Relaxed surfaces of ThAl4C4 (I4/m)

Miller indices refer to the conventional cell with roughly a = 8.2 Å, c = 3.3 Å. A slab's termination, or an adsorbate's site, needn't be the most stable one. Unless it was free, the lattice is the bulk crystal's, which may come from another functional.

A (130) slab (12 Al, 12 C and 3 Th atoms), relaxed in RPBE:
27
Lattice="3.3608 0 0 1.6804 13.1174 0 0 0 22.2019" pbc="T T F"
Al 3.361 0.817 7.9
Al 3.361 4.741 8.117
C 3.361 2.778 8.295
C 1.68 5.888 8.298
C 1.68 9.898 8.488
C 1.68 0.048 8.596
Th 3.361 8.005 8.671
Al 3.361 11.135 8.732
Al 1.68 2.344 9.215
Al 1.68 5.768 10.335
Al 1.68 9.909 10.625
C 1.68 7.878 10.847
C 3.361 11.059 10.969
Th 0 0 11.101
C 1.68 2.058 11.233
C 3.361 5.239 11.355
Al 3.361 3.208 11.577
Al 3.361 7.349 11.866
Al 3.361 10.774 12.987
Al 1.68 1.983 13.47
Th 1.68 5.113 13.531
C 3.361 13.069 13.605
C 3.361 3.219 13.714
C 3.361 7.229 13.904
C 1.68 10.339 13.907
Al 1.68 8.376 14.085
Al 1.68 12.301 14.302

A (130) slab with H added as an adsorbate (24 Al, 24 C, 1 H and 6 Th atoms), relaxed in RPBE with the first 30 atoms held:
55
Lattice="6.7216 0 0 1.6804 13.1174 0 0 0 22.2019" pbc="T T F"
Al 3.361 0.817 6.65
Al 6.722 0.817 6.65
Al 3.361 4.741 6.867
Al 6.722 4.741 6.867
C 3.361 2.778 7.045
C 6.722 2.778 7.045
C 1.68 5.888 7.048
C 5.041 5.888 7.048
C 1.68 9.898 7.238
C 5.041 9.898 7.238
C 1.68 0.048 7.346
C 5.041 0.048 7.346
Th 3.361 8.005 7.421
Th 6.722 8.005 7.421
Al 3.361 11.135 7.482
Al 6.722 11.135 7.482
Al 1.68 2.344 7.965
Al 5.041 2.344 7.965
Al 1.68 5.768 9.085
Al 5.041 5.768 9.085
Al 1.68 9.909 9.375
Al 5.041 9.909 9.375
C 1.68 7.878 9.597
C 5.041 7.878 9.597
C 3.361 11.059 9.719
C 6.722 11.059 9.719
Th 0 0 9.851
Th 3.361 0 9.851
C 1.68 2.058 9.983
C 5.041 2.058 9.983
C 6.722 5.249 10.123
C 3.361 5.216 10.153
Al 3.36 3.186 10.298
Al 6.719 3.208 10.312
Al 3.36 7.37 10.611
Al 6.722 7.384 10.6
Al 3.356 10.768 11.73
Al 6.721 10.765 11.729
Al 1.619 1.93 12.165
Al 5.1 1.932 12.167
Th 1.647 5.171 12.215
Th 5.072 5.176 12.215
C 3.349 13.029 12.335
C 6.726 13.032 12.337
C 3.36 3.059 12.496
C 6.721 3.202 12.457
C 6.721 7.214 12.642
C 3.362 7.208 12.652
C 1.678 10.312 12.661
C 5.039 10.323 12.66
Al 1.684 8.366 12.838
Al 5.037 8.373 12.837
Al 5.038 12.285 13.041
Al 1.676 12.267 13.052
H 3.357 3.229 13.602

A (130) slab with H added as an adsorbate (24 Al, 24 C, 1 H and 6 Th atoms), relaxed in RPBE with the first 30 atoms held:
55
Lattice="6.7216 0 0 1.6804 13.1174 0 0 0 22.2019" pbc="T T F"
Al 3.361 0.817 6.65
Al 6.722 0.817 6.65
Al 3.361 4.741 6.867
Al 6.722 4.741 6.867
C 3.361 2.778 7.045
C 6.722 2.778 7.045
C 1.68 5.888 7.048
C 5.041 5.888 7.048
C 1.68 9.898 7.238
C 5.041 9.898 7.238
C 1.68 0.048 7.346
C 5.041 0.048 7.346
Th 3.361 8.005 7.421
Th 6.722 8.005 7.421
Al 3.361 11.135 7.482
Al 6.722 11.135 7.482
Al 1.68 2.344 7.965
Al 5.041 2.344 7.965
Al 1.68 5.768 9.085
Al 5.041 5.768 9.085
Al 1.68 9.909 9.375
Al 5.041 9.909 9.375
C 1.68 7.878 9.597
C 5.041 7.878 9.597
C 3.361 11.059 9.719
C 6.722 11.059 9.719
Th 0 0 9.851
Th 3.361 0 9.851
C 1.68 2.058 9.983
C 5.041 2.058 9.983
C 3.361 5.242 10.137
C 6.722 5.225 10.121
Al 3.361 3.189 10.302
Al 6.722 3.177 10.281
Al 3.361 7.309 10.598
Al 6.721 7.344 10.611
Al 3.361 10.816 11.736
Al 6.721 10.834 11.724
Al 1.685 1.954 12.192
Al 5.037 1.957 12.193
Th 1.645 5.027 12.213
Th 5.078 5.029 12.212
C 6.722 3.18 12.446
C 3.361 13.061 12.358
C 6.721 13.068 12.357
C 3.361 3.2 12.456
C 6.72 7.231 12.654
C 3.36 7.403 12.685
C 1.674 10.374 12.654
C 5.048 10.373 12.654
Al 1.597 8.448 12.816
Al 5.122 8.447 12.819
Al 1.679 12.322 13.062
Al 5.043 12.321 13.063
H 3.35 6.692 13.55

A (130) slab (24 Al, 24 C and 6 Th atoms), relaxed in RPBE with the first 30 atoms held:
54
Lattice="6.7216 0 0 1.6804 13.1174 0 0 0 22.2019" pbc="T T F"
Al 3.361 0.817 6.65
Al 6.722 0.817 6.65
Al 3.361 4.741 6.867
Al 6.722 4.741 6.867
C 3.361 2.778 7.045
C 6.722 2.778 7.045
C 1.68 5.888 7.048
C 5.041 5.888 7.048
C 1.68 9.898 7.238
C 5.041 9.898 7.238
C 1.68 0.048 7.346
C 5.041 0.048 7.346
Th 3.361 8.005 7.421
Th 6.722 8.005 7.421
Al 3.361 11.135 7.482
Al 6.722 11.135 7.482
Al 1.68 2.344 7.965
Al 5.041 2.344 7.965
Al 1.68 5.768 9.085
Al 5.041 5.768 9.085
Al 1.68 9.909 9.375
Al 5.041 9.909 9.375
C 1.68 7.878 9.597
C 5.041 7.878 9.597
C 3.361 11.059 9.719
C 6.722 11.059 9.719
Th 0 0 9.851
Th 3.361 0 9.851
C 1.68 2.058 9.983
C 5.041 2.058 9.983
C 3.361 5.24 10.105
C 6.722 5.24 10.105
Al 3.36 3.208 10.327
Al 6.721 3.208 10.327
Al 3.361 7.351 10.616
Al 6.722 7.351 10.616
Al 3.36 10.775 11.738
Al 6.721 10.775 11.738
Al 1.68 1.984 12.22
Al 5.041 1.984 12.221
Th 1.677 5.114 12.281
Th 5.038 5.115 12.28
C 3.361 13.071 12.355
C 6.72 13.071 12.355
C 3.359 3.221 12.464
C 6.721 3.221 12.464
C 3.36 7.232 12.654
C 6.721 7.232 12.653
C 1.68 10.342 12.657
C 5.041 10.342 12.656
Al 1.68 8.378 12.834
Al 5.041 8.378 12.834
Al 1.68 12.304 13.052
Al 5.04 12.302 13.052
